Relaxed structures from a DFT study of these cases:
- trichloro(cyclopentadienyl)hafnium adsorbed on AlN(0001), with NH2 on three in four of the top Al atoms and NH3 on the rest
- the reaction N-H* + HfCpCl3 → N-Hf(C5H5)Cl2* + HCl (HfCpCl3 = trichloro(cyclopentadienyl)hafnium) on AlN(0001), with NH2 on three in four of the top Al atoms and NH3 on the rest
- the reaction N-H* + HfCpCl3 → N-HfCl3* + CpH (HfCpCl3 = trichloro(cyclopentadienyl)hafnium) on AlN(0001), with NH2 on three in four of the top Al atoms and NH3 on the rest

They can include metastable forms and reference structures, such as a clean host or a free molecule. Learned potentials proposed many of the starting structures, and made any amorphous part.

A slab (Al48H36N60), relaxed in r2SCAN+rVV10 with the first 57 atoms held:
144
Lattice="10.7517 0 0 -5.3759 9.3113 0 0 0 32.5" pbc="T T F"
H 1.787 0.009 6
H -0.886 1.552 6
H 1.786 3.095 6
H 7.163 3.113 6
H 4.49 4.656 6
H 1.787 6.216 6
H 7.163 6.199 6
H -0.885 7.759 6
H 1.787 9.303 6
N 7.169 0.002 7.022
N 4.48 1.552 7.023
N 9.854 1.552 7.022
N 1.793 3.106 7.022
N 7.169 3.103 7.022
N -0.896 4.656 7.023
N 4.478 4.656 7.022
N -3.583 6.209 7.023
N 1.793 6.206 7.022
N -0.897 7.76 7.023
N 4.48 7.759 7.023
N -3.583 9.31 7.023
Al 3.621 0.063 7.587
Al 0.896 1.552 7.617
Al 6.199 1.552 7.587
Al 3.62 3.04 7.587
Al -1.755 3.167 7.587
Al 0.823 4.656 7.587
Al 6.272 4.656 7.617
Al -1.755 6.144 7.587
Al 3.62 6.271 7.587
Al 0.896 7.76 7.617
Al 6.199 7.759 7.587
Al 3.621 9.248 7.587
N 3.584 0 9.482
N 8.96 0 9.482
N 0.896 1.552 9.482
N 6.272 1.552 9.482
N -1.792 3.104 9.482
N 3.584 3.104 9.482
N 0.896 4.656 9.482
N 6.272 4.656 9.482
N -1.792 6.208 9.482
N 3.584 6.208 9.482
N -4.48 7.759 9.482
N 0.896 7.759 9.482
Al 1.792 0 10.07
Al 7.168 0 10.07
Al -0.896 1.552 10.07
Al 4.48 1.552 10.07
Al 1.792 3.104 10.07
Al 7.168 3.104 10.07
Al -0.896 4.656 10.07
Al 4.48 4.656 10.07
Al -3.584 6.208 10.07
Al 1.792 6.208 10.07
Al -0.896 7.759 10.07
Al 4.48 7.759 10.07
N 1.792 0 11.949
N 1.788 3.101 11.947
N 4.486 4.658 11.95
N 1.796 6.212 11.949
N 7.161 6.206 11.948
N -0.891 7.762 11.948
N -0.893 1.547 11.956
N 4.48 1.555 11.96
N 7.167 3.106 11.951
N -0.897 4.659 11.955
N 4.482 7.756 11.952
N 1.787 9.308 11.953
Al 8.957 3.103 12.549
Al 0.904 1.547 12.566
Al 6.277 1.554 12.566
Al 3.58 3.117 12.559
Al 0.903 4.662 12.557
Al 6.272 4.658 12.584
Al -1.802 6.218 12.556
Al 3.589 6.207 12.582
Al 0.896 7.754 12.58
Al 6.27 7.759 12.582
Al -1.795 9.307 12.563
Al 3.58 9.296 12.56
N 3.586 0.002 14.446
N 0.897 1.544 14.448
N -1.782 3.101 14.44
N 3.566 3.113 14.436
N 0.898 4.663 14.437
N -1.802 6.22 14.43
N 3.571 9.304 14.441
N 6.273 1.56 14.461
N 6.282 4.648 14.458
N 3.593 6.201 14.46
N -4.478 7.765 14.459
N 0.899 7.752 14.458
Al 9.857 1.539 14.959
Al 4.469 1.564 14.96
Al -0.895 4.676 14.953
Al 1.774 3.103 15.057
Al 7.178 3.115 15.089
Al 4.489 4.647 15.095
Al 1.81 6.205 15.095
Al 7.155 6.209 15.09
Al -0.891 7.756 15.074
Al 4.483 7.757 15.096
Al -3.577 9.301 15.096
Al 1.782 9.307 15.058
N 7.25 0.089 16.93
N 9.732 1.438 16.906
N 4.314 1.639 16.903
N 1.805 3.042 16.917
N 7.328 3.2 16.948
N 4.609 4.461 16.925
N -0.937 4.763 16.892
N 1.86 6.093 16.935
N 7.044 6.206 16.921
N -0.848 7.646 16.929
N 4.583 7.899 16.928
N -3.526 9.223 16.941
H 8.811 0.954 17.094
H 3.394 2.121 17.079
H -0.992 5.781 17.136
H -0.307 0.782 17.233
H -1.791 4.261 17.204
H 4.999 2.284 17.296
H 6.475 3.617 17.322
H 1.838 3.974 17.331
H -0.091 4.382 17.307
H 5.163 5.21 17.331
H 5.166 7.175 17.338
H 1.926 8.471 17.337
H -4.349 8.77 17.329
H 6.498 0.569 17.403
H 4.32 0.727 17.35
H -0.99 2.3 17.434
H 1.183 2.451 17.446
H 7.335 5.39 17.438
H 2.753 6.274 17.373
H -3.364 7.028 17.397
H -1.694 8.015 17.357
H -0.05 8.07 17.382
H 2.114 0.672 17.546
H 7.467 2.334 17.45
H 3.758 4.371 17.461
H 1.114 6.425 17.528
H 3.788 8.065 17.524

A slab (Al48Cl3H35HfN60), relaxed in r2SCAN+rVV10 with the first 57 atoms held:
147
Lattice="10.7517 0 0 -5.3759 9.3113 0 0 0 32.5" pbc="T T F"
H 1.787 0.009 6
H -0.886 1.552 6
H 1.786 3.095 6
H 7.163 3.113 6
H 4.49 4.656 6
H 1.787 6.216 6
H 7.163 6.199 6
H -0.885 7.759 6
H 1.787 9.303 6
N 7.169 0.002 7.022
N 4.48 1.552 7.023
N 9.854 1.552 7.022
N 1.793 3.106 7.022
N 7.169 3.103 7.022
N -0.896 4.656 7.023
N 4.478 4.656 7.022
N -3.583 6.209 7.023
N 1.793 6.206 7.022
N -0.897 7.76 7.023
N 4.48 7.759 7.023
N -3.583 9.31 7.023
Al 3.621 0.063 7.587
Al 0.896 1.552 7.617
Al 6.199 1.552 7.587
Al 3.62 3.04 7.587
Al -1.755 3.167 7.587
Al 0.823 4.656 7.587
Al 6.272 4.656 7.617
Al -1.755 6.144 7.587
Al 3.62 6.271 7.587
Al 0.896 7.76 7.617
Al 6.199 7.759 7.587
Al 3.621 9.248 7.587
N 3.584 0 9.482
N 8.96 0 9.482
N 0.896 1.552 9.482
N 6.272 1.552 9.482
N -1.792 3.104 9.482
N 3.584 3.104 9.482
N 0.896 4.656 9.482
N 6.272 4.656 9.482
N -1.792 6.208 9.482
N 3.584 6.208 9.482
N -4.48 7.759 9.482
N 0.896 7.759 9.482
Al 1.792 0 10.07
Al 7.168 0 10.07
Al -0.896 1.552 10.07
Al 4.48 1.552 10.07
Al 1.792 3.104 10.07
Al 7.168 3.104 10.07
Al -0.896 4.656 10.07
Al 4.48 4.656 10.07
Al -3.584 6.208 10.07
Al 1.792 6.208 10.07
Al -0.896 7.759 10.07
Al 4.48 7.759 10.07
N 1.793 0.005 11.949
N 7.166 3.107 11.948
N 4.48 4.656 11.947
N 1.792 6.21 11.949
N 4.477 7.76 11.948
N 7.164 0 11.951
N -0.892 1.552 11.953
N 4.482 1.551 11.957
N 1.786 3.099 11.951
N -0.896 4.657 11.959
N 7.168 6.205 11.95
N -0.89 7.757 11.954
Al -4.483 7.763 12.545
Al 8.956 0 12.565
Al 0.896 1.55 12.581
Al 6.279 1.555 12.573
Al 3.579 3.106 12.557
Al 8.955 3.101 12.565
Al 0.903 4.658 12.568
Al 6.268 4.653 12.569
Al -1.792 6.21 12.565
Al 3.582 6.208 12.57
Al 0.904 7.758 12.583
Al -1.79 9.307 12.563
N 8.959 -0.001 14.441
N 3.574 3.098 14.433
N 8.956 3.104 14.446
N 6.265 4.663 14.441
N -4.483 7.765 14.419
N -1.791 9.302 14.447
N 0.899 1.536 14.469
N 6.278 1.568 14.459
N 0.902 4.658 14.451
N -1.803 6.206 14.461
N 3.59 6.209 14.45
N 0.908 7.758 14.458
Al 4.482 1.553 14.984
Al -0.895 4.653 14.996
Al 7.138 6.215 15.014
Al 4.486 7.762 15.024
Al 7.17 0.005 15.089
Al 9.854 1.55 15.062
Al 1.791 3.096 15.073
Al 7.174 3.128 15.101
Al 4.473 4.644 15.06
Al 1.805 6.214 15.105
Al -0.879 7.745 15.073
Al -3.589 9.292 15.052
N 7.036 0.108 16.919
N 4.378 1.575 16.925
N -0.911 1.691 16.904
N 1.857 2.969 16.928
N 7.191 3.285 16.931
N 4.507 4.51 16.872
N -0.763 4.582 16.937
N -3.618 6.312 16.919
N -0.858 7.873 16.908
N 4.525 7.854 16.935
N 1.78 6.173 16.951
N -3.515 9.127 16.961
H -2.66 6.575 17.138
H -2.538 8.778 17.093
H 4.169 8.798 17.113
H 3.469 2.025 17.173
H -0.737 3.559 17.152
H 0.127 5.036 17.208
H 7.078 5.332 17.227
H 0.006 8.368 17.159
H 4.431 0.637 17.325
H 6.973 1.034 17.325
H 8.946 1.448 17.315
H 5.125 2.142 17.318
H 1.027 2.573 17.35
H 3.771 7.244 17.255
H 1.866 0.741 17.387
H 6.341 3.613 17.379
H 1.958 3.864 17.394
H 3.809 4.007 17.396
H -0.237 1.243 17.51
H -1.521 4.97 17.486
H 4.855 5.221 17.497
H 2.547 5.795 17.491
H 1.288 6.859 17.502
H 7.878 3.001 17.61
H 2.111 8.806 17.58
H -1.035 7.229 17.666
Hf 6.214 7.733 18.424
Cl 4.827 6.185 19.631
Cl 0.232 0.383 19.661
Cl -2.543 7.236 19.699

A slab (Al48C5Cl2H40HfN60), relaxed in r2SCAN+rVV10 with the first 57 atoms held:
156
Lattice="10.7517 0 0 -5.3759 9.3113 0 0 0 32.5" pbc="T T F"
H 1.787 0.009 6
H -0.886 1.552 6
H 1.786 3.095 6
H 7.163 3.113 6
H 4.49 4.656 6
H 1.787 6.216 6
H 7.163 6.199 6
H -0.885 7.759 6
H 1.787 9.303 6
N 7.169 0.002 7.022
N 4.48 1.552 7.023
N 9.854 1.552 7.022
N 1.793 3.106 7.022
N 7.169 3.103 7.022
N -0.896 4.656 7.023
N 4.478 4.656 7.022
N -3.583 6.209 7.023
N 1.793 6.206 7.022
N -0.897 7.76 7.023
N 4.48 7.759 7.023
N -3.583 9.31 7.023
Al 3.621 0.063 7.587
Al 0.896 1.552 7.617
Al 6.199 1.552 7.587
Al 3.62 3.04 7.587
Al -1.755 3.167 7.587
Al 0.823 4.656 7.587
Al 6.272 4.656 7.617
Al -1.755 6.144 7.587
Al 3.62 6.271 7.587
Al 0.896 7.76 7.617
Al 6.199 7.759 7.587
Al 3.621 9.248 7.587
N 3.584 0 9.482
N 8.96 0 9.482
N 0.896 1.552 9.482
N 6.272 1.552 9.482
N -1.792 3.104 9.482
N 3.584 3.104 9.482
N 0.896 4.656 9.482
N 6.272 4.656 9.482
N -1.792 6.208 9.482
N 3.584 6.208 9.482
N -4.48 7.759 9.482
N 0.896 7.759 9.482
Al 1.792 0 10.07
Al 7.168 0 10.07
Al -0.896 1.552 10.07
Al 4.48 1.552 10.07
Al 1.792 3.104 10.07
Al 7.168 3.104 10.07
Al -0.896 4.656 10.07
Al 4.48 4.656 10.07
Al -3.584 6.208 10.07
Al 1.792 6.208 10.07
Al -0.896 7.759 10.07
Al 4.48 7.759 10.07
N 1.792 0.006 11.949
N -0.894 1.548 11.949
N 1.783 3.102 11.948
N 7.165 3.109 11.949
N 4.485 4.657 11.948
N 1.792 6.212 11.942
N -0.892 7.758 11.946
N 4.479 1.551 11.956
N -0.895 4.656 11.967
N 7.168 6.203 11.951
N 4.481 7.76 11.963
N 1.79 9.308 11.95
Al 8.955 0.005 12.567
Al 0.892 1.552 12.585
Al 6.278 1.555 12.558
Al 3.575 3.111 12.554
Al 8.955 3.092 12.564
Al 0.91 4.665 12.57
Al 6.271 4.656 12.588
Al -1.795 6.216 12.565
Al 3.576 6.199 12.567
Al -4.469 7.76 12.558
Al 0.897 7.754 12.571
Al -1.792 9.303 12.559
N 6.277 1.555 14.439
N 3.567 3.107 14.424
N 8.958 3.088 14.444
N 3.575 6.2 14.446
N -4.461 7.763 14.437
N 0.892 7.757 14.441
N -1.781 9.296 14.443
N 0.889 1.547 14.462
N 0.912 4.682 14.453
N 6.271 4.66 14.468
N -1.789 6.223 14.456
N 3.569 9.308 14.458
Al 4.482 1.559 14.948
Al -0.891 4.648 14.931
Al 4.487 7.751 14.947
Al 1.801 0.006 15.074
Al 9.85 1.537 15.111
Al 1.776 3.109 15.072
Al 7.17 3.109 15.101
Al 4.471 4.648 15.076
Al -3.586 6.213 15.088
Al 1.796 6.242 15.147
Al -0.871 7.763 15.069
Al 1.768 9.301 15.05
N 4.338 1.668 16.84
N -0.915 4.682 16.85
N 1.889 0.141 16.916
N -0.831 1.477 16.948
N 1.606 3.203 16.895
N 7.251 3.183 16.931
N 4.471 4.49 16.914
N 7.115 6.155 16.939
N 4.588 7.652 16.855
N 1.706 9.25 16.935
N 1.741 6.425 16.996
N -0.844 7.792 17.001
H 3.396 1.296 17.075
H 4.383 2.688 17.059
H 5.391 7.047 17.085
H -0.772 3.74 17.213
H -1.82 5.022 17.175
H -0.159 5.283 17.195
H 2.663 9.109 17.246
H 1.028 0.487 17.326
H 6.889 0.871 17.3
H 1.569 4.116 17.32
H 7.084 5.219 17.341
H -1.556 7.123 17.291
H 3.744 7.24 17.264
H 4.738 8.558 17.3
H -1.237 8.68 17.303
H -0.068 1.999 17.367
H 7.99 2.699 17.419
H 3.592 4.392 17.401
H 4.969 1.227 17.517
H 6.422 3.189 17.509
H 5.103 5.026 17.489
H 2.314 5.72 17.453
H -3.148 8.722 17.523
H 1.993 2.547 17.557
H 9.267 1.202 17.666
H -3.516 6.85 17.657
Hf 0.951 7.666 18.501
H 0.662 4.422 19.032
H -1.666 5.777 19.202
Cl 5.398 0.574 19.441
Cl 3.174 8.433 19.464
C 0.494 5.337 19.575
C -0.727 6.052 19.659
C 1.438 5.996 20.381
H 2.47 5.714 20.515
C -0.539 7.125 20.555
H -1.278 7.86 20.827
C 0.797 7.104 20.987
H 1.264 7.83 21.632
